Relaxed structures: I4/mmm ZrAl3(001) on Cmcm InVO4(011)

4 cells of ZrAl3(001) on 1 of InVO4(011), with [1-10] along [100]; the film is strained by +1.8% and −5.0% in the plane and +1.0% along its normal. The learned potential PET-MAD placed the film on the substrate, for up to three pairs of terminations. DFT then relaxed up to 6 Å on each side of the interface, with the rest of the substrate held and the rest of the film rigid, and the same atoms of each slab alone.

The interface (48 Al, 14 In, 56 O, 14 V and 16 Zr atoms), relaxed in r2SCAN+rVV10:
148
Lattice="5.7511 0 0 0 10.7321 0 0 0 48" pbc="T T F"
O 0.003 0.245 6.844
O 5.748 5.44 6.761
O 1.383 2.78 6.935
O 4.359 2.771 6.934
V 5.75 1.93 7.43
In 2.875 3.681 8.033
In 0.002 9.443 8.093
V 5.749 5.78 8.301
O 5.745 7.505 8.481
O 1.517 5.099 9.011
O 4.231 5.096 9.012
O 5.748 1.923 9.109
O 1.41 10.138 9.528
O 4.34 10.137 9.526
O 2.875 2.272 9.618
O 2.875 7.787 9.565
V 2.875 9.35 10.113
In 2.874 5.903 10.539
In 5.75 0.582 10.703
V 2.874 2.469 11.255
O 2.874 4.084 11.631
O 2.877 9.427 11.765
O 1.405 1.71 11.884
O 4.345 1.712 11.884
O 1.481 6.748 12.046
O 4.269 6.746 12.045
O 0.001 4.409 12.194
O 0.001 9.783 12.193
V 0 5.993 12.678
In 0 2.563 13.264
In 2.876 7.929 13.264
V 0 9.865 13.849
O 0 0.725 14.344
O 0 6.094 14.342
O 1.476 9.095 14.453
O 4.275 9.095 14.453
O 1.4 3.44 14.68
O 4.351 3.44 14.68
O 2.876 1.078 14.789
O 2.876 6.441 14.791
V 2.876 2.669 15.284
In 0 4.605 15.869
In 2.876 9.971 15.869
V 2.876 6.541 16.455
O 2.876 2.77 16.947
O 2.876 8.133 16.95
O 1.4 5.771 17.059
O 4.351 5.771 17.059
O 1.476 0.116 17.285
O 4.275 0.116 17.285
O 0 3.117 17.397
O 0 8.486 17.394
V 0 10.078 17.889
In 2.876 1.282 18.475
In 0 6.648 18.475
V 0 3.218 19.06
O 0 10.254 19.54
O 0 4.798 19.553
O 1.471 2.431 19.65
O 4.28 2.431 19.65
O 1.41 7.535 19.893
O 4.341 7.535 19.894
O 2.876 5.155 19.953
O 2.876 10.575 20.085
V 2.875 6.729 20.506
In 2.876 3.307 21.017
In 0 8.799 21.027
V 2.876 10.641 21.75
O 2.876 1.514 22.226
O 2.876 6.703 22.165
O 5.748 7.171 22.344
O 1.455 4.174 22.405
O 4.3 4.173 22.404
O 1.39 9.869 22.356
O 4.362 9.869 22.355
O 0.002 1.864 22.477
V 0.002 3.424 22.971
In 5.75 0.16 23.836
In 2.877 5.131 23.771
V 5.75 7.243 23.982
O 1.429 6.493 24.69
O 4.31 6.509 24.69
O 5.75 3.561 24.791
O 5.749 8.705 25.085
Al 1.401 3.595 26.134
Al 4.33 3.595 26.126
Al 1.443 0.895 26.257
Al 4.292 0.896 26.254
Al 1.421 9.095 26.327
Al 4.319 9.096 26.324
Al 1.478 6.269 26.473
Al 4.257 6.27 26.471
Al 5.741 2.281 28.279
Zr 2.866 2.288 28.352
Al 2.867 4.956 28.415
Zr 5.741 4.956 28.401
Zr 2.868 7.69 28.401
Al 5.743 7.681 28.403
Al 2.868 10.374 28.458
Zr 5.743 10.362 28.509
Al 1.436 0.975 30.52
Al 4.298 0.975 30.52
Al 1.429 3.635 30.498
Al 4.304 3.635 30.498
Al 1.435 6.323 30.516
Al 4.299 6.323 30.516
Al 1.439 9.015 30.533
Al 4.296 9.014 30.533
Zr 2.867 2.306 32.579
Zr 5.743 4.989 32.579
Zr 2.867 7.672 32.579
Zr 5.743 10.355 32.579
Al 5.742 2.306 32.677
Al 2.867 4.989 32.677
Al 5.742 7.672 32.677
Al 2.867 10.355 32.677
Al 1.431 0.966 34.843
Al 4.304 0.964 34.846
Al 1.429 3.648 34.846
Al 4.306 3.649 34.843
Al 1.431 6.332 34.843
Al 4.304 6.33 34.846
Al 1.429 9.014 34.846
Al 4.306 9.015 34.843
Al 2.867 2.306 36.96
Al 5.743 4.989 36.96
Al 2.867 7.672 36.96
Al 5.743 10.355 36.96
Zr 5.744 2.306 37.114
Zr 2.868 4.989 37.114
Zr 5.744 7.672 37.114
Zr 2.868 10.355 37.114
Al 1.429 0.967 39.147
Al 4.304 0.967 39.146
Al 1.429 3.65 39.146
Al 4.304 3.65 39.147
Al 1.429 6.333 39.147
Al 4.304 6.333 39.146
Al 1.429 9.016 39.146
Al 4.304 9.016 39.147
Zr 5.74 2.307 41.116
Zr 2.865 4.99 41.116
Zr 5.74 7.673 41.116
Zr 2.865 10.356 41.116
Al 2.862 2.309 41.263
Al 5.738 4.992 41.263
Al 2.862 7.675 41.263
Al 5.738 10.358 41.263

The slab of Cmcm InVO4(011) alone (14 In, 56 O and 14 V atoms), relaxed in r2SCAN+rVV10:
84
Lattice="5.7511 0 0 0 10.7321 0 0 0 32" pbc="T T F"
O 5.748 5.44 6.892
O 0.003 0.245 6.975
O 1.383 2.78 7.066
O 4.359 2.771 7.065
V 5.75 1.93 7.561
In 2.875 3.681 8.164
In 0.002 9.443 8.224
V 5.749 5.78 8.432
O 5.745 7.505 8.612
O 1.517 5.099 9.142
O 4.231 5.096 9.143
O 5.748 1.923 9.24
O 2.875 2.272 9.749
O 2.875 7.787 9.695
O 1.41 10.138 9.658
O 4.34 10.137 9.657
V 2.875 9.35 10.244
In 2.874 5.903 10.669
In 5.75 0.582 10.833
V 2.874 2.469 11.386
O 2.874 4.084 11.762
O 2.877 9.427 11.896
O 1.405 1.71 12.014
O 4.345 1.712 12.014
O 1.481 6.748 12.176
O 4.269 6.746 12.175
O 0.001 4.409 12.325
O 0.001 9.783 12.323
V 0 5.993 12.809
In 0 2.563 13.395
In 2.876 7.929 13.395
V 0 9.865 13.98
O 0 0.725 14.475
O 0 6.094 14.473
O 1.476 9.095 14.584
O 4.275 9.095 14.584
O 1.4 3.44 14.81
O 4.351 3.44 14.81
O 2.876 1.078 14.919
O 2.876 6.441 14.922
V 2.876 2.669 15.415
In 0 4.605 16
In 2.876 9.971 16
V 2.876 6.541 16.586
O 2.876 2.77 17.078
O 2.876 8.133 17.081
O 1.4 5.771 17.19
O 4.351 5.771 17.19
O 1.476 0.116 17.416
O 4.275 0.116 17.416
O 0 3.117 17.527
O 0 8.486 17.525
V 0 10.078 18.02
In 2.876 1.282 18.605
In 0 6.648 18.605
V 0 3.218 19.191
O 0 4.804 19.676
O 0 10.16 19.679
O 1.477 2.457 19.821
O 4.274 2.457 19.821
O 1.409 7.504 19.979
O 4.342 7.504 19.978
O 2.876 10.51 20.1
O 2.876 5.126 20.224
V 2.876 6.742 20.606
In 0.001 8.628 21.165
In 2.876 3.309 21.317
V 2.876 10.591 21.753
O 2.876 6.94 22.244
O 2.876 1.425 22.297
O 1.415 9.802 22.345
O 4.337 9.802 22.344
O 1.515 4.111 22.832
O 4.239 4.111 22.832
O 0 7.281 22.752
O 0.001 1.702 23.361
V 0.001 3.426 23.539
In 2.877 5.52 23.819
In 0.001 10.497 23.771
V 0.001 7.267 24.433
O 1.389 6.422 24.925
O 4.365 6.419 24.926
O 5.75 8.951 25.011
O 0.002 3.772 25.077

The strained slab of I4/mmm ZrAl3(001) alone (48 Al and 16 Zr atoms), relaxed in r2SCAN+rVV10:
64
Lattice="5.7511 0 0 0 10.7321 0 0 0 28.8" pbc="T T F"
Al 1.433 0.946 6.928
Al 4.308 0.946 6.928
Al 1.433 3.629 6.928
Al 4.308 3.628 6.928
Al 1.433 6.312 6.928
Al 4.308 6.312 6.928
Al 1.433 8.995 6.928
Al 4.308 8.994 6.928
Al 5.746 2.287 9.031
Al 2.87 4.97 9.031
Al 5.746 7.653 9.031
Al 2.871 10.336 9.031
Zr 2.871 2.287 9.094
Zr 5.746 4.97 9.094
Zr 2.871 7.653 9.094
Zr 5.746 10.336 9.094
Al 1.433 0.946 11.169
Al 4.309 0.946 11.169
Al 1.433 3.629 11.169
Al 4.309 3.629 11.169
Al 1.433 6.312 11.169
Al 4.309 6.312 11.169
Al 1.433 8.995 11.169
Al 4.309 8.995 11.169
Zr 2.871 2.287 13.225
Zr 5.747 4.97 13.225
Zr 2.871 7.653 13.225
Zr 5.747 10.336 13.225
Al 5.746 2.287 13.323
Al 2.871 4.97 13.323
Al 5.746 7.653 13.323
Al 2.871 10.336 13.323
Al 1.435 0.946 15.489
Al 4.308 0.945 15.491
Al 1.433 3.628 15.491
Al 4.31 3.629 15.489
Al 1.435 6.312 15.489
Al 4.308 6.311 15.491
Al 1.433 8.994 15.491
Al 4.31 8.995 15.489
Al 2.871 2.287 17.605
Al 5.747 4.97 17.605
Al 2.871 7.653 17.605
Al 5.747 10.336 17.605
Zr 5.747 2.287 17.759
Zr 2.872 4.97 17.759
Zr 5.747 7.653 17.759
Zr 2.872 10.336 17.759
Al 1.433 0.948 19.793
Al 4.308 0.948 19.792
Al 1.433 3.631 19.792
Al 4.308 3.631 19.793
Al 1.433 6.314 19.793
Al 4.308 6.314 19.792
Al 1.433 8.997 19.792
Al 4.308 8.997 19.793
Zr 5.744 2.288 21.762
Zr 2.868 4.971 21.762
Zr 5.744 7.654 21.762
Zr 2.868 10.337 21.762
Al 2.866 2.29 21.908
Al 5.742 4.973 21.908
Al 2.866 7.656 21.908
Al 5.742 10.339 21.908

The interface (48 Al, 14 In, 56 O, 14 V and 16 Zr atoms), relaxed in r2SCAN+rVV10:
148
Lattice="5.7511 0 0 0 10.7321 0 0 0 48" pbc="T T F"
O 5.748 5.44 6.602
O 0.003 0.245 6.685
O 1.383 2.78 6.776
O 4.359 2.771 6.775
V 5.75 1.93 7.271
In 2.875 3.681 7.874
In 0.002 9.443 7.934
V 5.749 5.78 8.142
O 5.745 7.505 8.322
O 5.748 1.923 8.95
O 1.517 5.099 8.852
O 4.231 5.096 8.853
O 2.875 7.787 9.406
O 1.41 10.138 9.369
O 4.34 10.137 9.367
O 2.875 2.272 9.459
V 2.875 9.35 9.954
In 2.874 5.903 10.38
In 5.75 0.582 10.543
V 2.874 2.469 11.096
O 2.874 4.084 11.472
O 2.877 9.427 11.606
O 1.405 1.71 11.725
O 4.345 1.712 11.725
O 1.481 6.748 11.886
O 4.269 6.746 11.886
O 0.001 4.409 12.035
O 0.001 9.783 12.033
V 0 5.993 12.519
In 0 2.563 13.105
In 2.876 7.929 13.105
V 0 9.865 13.69
O 0 0.725 14.185
O 0 6.094 14.183
O 1.476 9.095 14.294
O 4.275 9.095 14.294
O 1.4 3.44 14.521
O 4.351 3.44 14.521
O 2.876 1.078 14.63
O 2.876 6.441 14.632
V 2.876 2.669 15.125
In 0 4.605 15.71
In 2.876 9.971 15.71
V 2.876 6.541 16.296
O 2.876 2.77 16.788
O 2.876 8.133 16.791
O 1.4 5.771 16.9
O 4.351 5.771 16.9
O 1.476 0.116 17.126
O 4.275 0.116 17.126
O 0 3.117 17.238
O 0 8.486 17.235
V 0 10.078 17.73
In 2.876 1.282 18.316
In 0 6.648 18.316
V 0 3.218 18.901
O 0.006 4.799 19.396
O 0.023 10.242 19.381
O 1.47 2.431 19.508
O 4.275 2.448 19.512
O 1.425 7.478 19.715
O 2.876 5.081 19.831
O 4.336 7.47 19.767
O 2.953 10.539 19.85
V 2.862 6.657 20.369
In 0.025 8.738 20.819
In 2.873 3.275 20.949
V 2.945 10.589 21.511
O 2.857 1.44 22.05
O 2.767 6.603 22.021
O 1.488 9.768 22.052
O 4.429 9.846 22.133
O 0.001 7.243 22.248
O 5.647 1.835 22.305
O 1.472 3.989 22.441
O 4.263 4.141 22.455
V 5.706 3.326 22.985
In 0.159 0.063 23.515
In 2.797 5.203 23.767
V 5.57 7.172 23.875
O 0.562 5.674 24.351
O 3.886 7.13 24.356
O 5.592 3.017 24.786
O 0.421 8.371 25.094
Al 1.075 2.26 26.057
Zr 3.918 2.4 26.22
Zr 0.937 4.992 26.323
Zr 0.901 10.305 26.307
Zr 3.874 7.726 26.358
Al 3.75 10.435 26.38
Al 3.787 5.04 26.645
Al 1.061 7.66 26.675
Al 2.423 0.99 28.398
Al 5.296 1.005 28.364
Al 2.397 3.622 28.429
Al 5.308 3.649 28.427
Al 2.451 6.33 28.535
Al 5.294 6.349 28.491
Al 2.436 9.064 28.495
Al 5.27 9.066 28.48
Zr 3.873 2.316 30.503
Zr 0.999 4.999 30.522
Zr 3.874 7.697 30.547
Zr 0.982 10.389 30.513
Al 0.993 2.326 30.644
Al 3.873 4.999 30.643
Al 0.993 7.698 30.647
Al 3.858 10.382 30.636
Al 2.437 0.983 32.782
Al 5.311 0.982 32.784
Al 2.435 3.665 32.784
Al 5.313 3.666 32.782
Al 2.437 6.349 32.782
Al 5.311 6.348 32.784
Al 2.435 9.031 32.784
Al 5.313 9.032 32.782
Zr 0.996 2.325 35.049
Al 3.871 2.325 34.953
Al 0.996 5.008 34.953
Zr 3.871 5.008 35.049
Zr 0.996 7.691 35.049
Al 3.871 7.691 34.953
Al 0.996 10.374 34.953
Zr 3.871 10.374 35.049
Al 2.43 0.982 37.095
Al 5.306 0.985 37.095
Al 2.431 3.668 37.095
Al 5.305 3.665 37.095
Al 2.43 6.348 37.095
Al 5.306 6.351 37.095
Al 2.431 9.034 37.095
Al 5.305 9.031 37.095
Zr 0.992 2.325 39.153
Zr 3.868 5.008 39.153
Zr 0.992 7.691 39.153
Zr 3.868 10.374 39.153
Al 3.866 2.325 39.25
Al 0.991 5.008 39.25
Al 3.866 7.691 39.25
Al 0.991 10.374 39.25
Al 2.427 0.985 41.381
Al 5.306 0.983 41.378
Al 2.43 3.666 41.378
Al 5.303 3.668 41.381
Al 5.306 6.349 41.378
Al 2.427 6.351 41.381
Al 2.43 9.032 41.378
Al 5.303 9.034 41.381

The strained slab of I4/mmm ZrAl3(001) alone (48 Al and 16 Zr atoms), relaxed in r2SCAN+rVV10:
64
Lattice="5.7511 0 0 0 10.7321 0 0 0 28.8" pbc="T T F"
Al 1.003 2.373 6.794
Al 3.879 5.056 6.794
Al 1.003 7.739 6.794
Al 3.879 10.422 6.794
Zr 3.879 2.374 7.01
Zr 1.003 5.057 7.01
Zr 3.879 7.74 7.01
Zr 1.003 10.423 7.01
Al 2.441 1.032 8.978
Al 5.317 1.032 8.978
Al 2.441 3.715 8.978
Al 5.317 3.715 8.978
Al 2.441 6.398 8.978
Al 5.317 6.398 8.978
Al 2.441 9.081 8.978
Al 5.317 9.081 8.978
Zr 3.879 2.374 11.039
Zr 1.004 5.057 11.039
Zr 3.879 7.74 11.039
Zr 1.004 10.423 11.039
Al 1.004 2.374 11.163
Al 3.879 5.057 11.163
Al 1.004 7.74 11.163
Al 3.879 10.423 11.163
Al 2.443 1.032 13.309
Al 5.317 1.031 13.311
Al 2.441 3.714 13.311
Al 5.319 3.716 13.309
Al 2.443 6.399 13.309
Al 5.317 6.397 13.311
Al 2.441 9.08 13.311
Al 5.319 9.082 13.309
Al 3.877 2.374 15.48
Al 1.002 5.057 15.48
Al 3.877 7.74 15.48
Al 1.002 10.423 15.48
Zr 1.002 2.374 15.575
Zr 3.877 5.057 15.575
Zr 1.002 7.74 15.575
Zr 3.877 10.423 15.575
Al 2.436 1.031 17.622
Al 5.312 1.034 17.622
Al 2.437 3.717 17.622
Al 5.311 3.714 17.622
Al 2.436 6.397 17.622
Al 5.312 6.4 17.622
Al 2.437 9.083 17.622
Al 5.311 9.08 17.622
Zr 0.998 2.374 19.68
Zr 3.874 5.057 19.68
Zr 0.998 7.74 19.68
Zr 3.874 10.423 19.68
Al 3.872 2.374 19.777
Al 0.997 5.057 19.777
Al 3.872 7.74 19.777
Al 0.997 10.423 19.777
Al 2.433 1.034 21.908
Al 5.312 1.032 21.905
Al 2.436 3.715 21.905
Al 5.309 3.717 21.908
Al 2.433 6.4 21.908
Al 5.312 6.398 21.905
Al 2.436 9.081 21.905
Al 5.309 9.083 21.908
